Relaxed point defects in Ni3TeO6 (R3)

Each is one defect in a periodic cell, named by the atoms that it adds and removes. Nearby atoms may have rearranged, and its site needn't be the most stable one. Unless it was free, the lattice is the bulk crystal's, which may come from another functional.

One Ni vacancy (Ni23O48Te8), relaxed in r2SCAN+U:
79
Lattice="5.1166 -8.8622 0 -10.2332 0 0 5.1166 -2.9541 -9.2032" pbc="T T T"
Ni 0.026 -8.867 -8.897
Ni 5.128 -8.869 -8.872
Ni -2.578 -4.43 -8.893
Ni 2.559 -4.421 -8.891
O -1.84 -8.874 -8.053
O 0.907 -7.25 -8.001
O 6.02 -7.255 -8.006
O -1.606 -6.012 -8.005
O 3.495 -6.049 -8.027
O 0.715 -4.453 -7.996
O -4.42 -4.414 -7.985
O -1.63 -2.816 -8.044
O 3.435 -2.783 -7.959
O 0.971 -10.437 -7.944
O 6.116 -10.429 -7.948
O 3.26 -8.957 -7.946
Te -2.543 -7.384 -7.051
Te 2.544 -7.372 -7.011
Te -0.011 -2.976 -7.021
Te -5.125 -2.964 -6.912
Ni 2.54 -10.332 -6.76
Ni 7.676 -10.342 -6.768
Ni -0.002 -5.914 -6.652
Ni 5.122 -5.922 -6.699
O -0.898 -10.446 -5.871
O -3.51 -2.841 -5.85
O 4.295 -10.489 -5.829
O 6.924 -8.758 -5.842
O 1.784 -8.702 -5.789
O -1.048 -7.425 -5.783
O 4.072 -7.406 -5.787
O -3.301 -6.099 -5.782
O 1.828 -6.055 -5.766
O -0.789 -4.25 -5.768
O 4.36 -4.316 -5.826
O 1.492 -2.933 -5.778
Ni -0.025 -8.944 -4.834
Ni 5.111 -8.879 -4.849
Ni -2.624 -4.379 -4.826
Ni 2.64 -4.376 -4.814
Ni -2.547 -7.393 -4.261
Ni 2.559 -7.383 -4.247
Ni -0.012 -2.961 -4.239
O -1.616 -8.972 -3.407
O 3.521 -8.959 -3.405
O -4.394 -7.441 -3.417
O 0.715 -7.404 -3.396
O -1.652 -5.784 -3.395
O 3.464 -5.776 -3.401
O -4.1 -4.593 -3.401
O 0.935 -4.537 -3.393
O -7.039 -3.006 -3.392
O -1.847 -2.981 -3.397
O -4.203 -1.263 -3.398
O 0.872 -1.339 -3.412
Te -5.081 -5.889 -2.481
Te -7.671 -1.511 -2.471
Te -2.595 -1.464 -2.469
Te 0.002 -5.909 -2.44
Ni 0.007 -8.875 -2.058
Ni 5.117 -8.867 -2.063
Ni -2.567 -4.433 -2.049
Ni 2.567 -4.418 -2.049
O -3.298 -9.042 -1.197
O -0.742 -7.21 -1.151
O 4.385 -7.199 -1.185
O -3.596 -5.94 -1.156
O 1.503 -5.915 -1.165
O -5.833 -4.61 -1.178
O -3.324 -2.756 -1.169
O 1.773 -2.768 -1.152
O -6.184 -1.498 -1.178
O -1.074 -1.482 -1.174
O 1.827 -9.014 -1.149
O -0.746 -4.617 -1.146
Ni -2.549 -7.413 -0.32
Ni 2.59 -7.366 -0.322
Ni -5.12 -2.954 -0.288
Ni -0.016 -2.945 -0.274
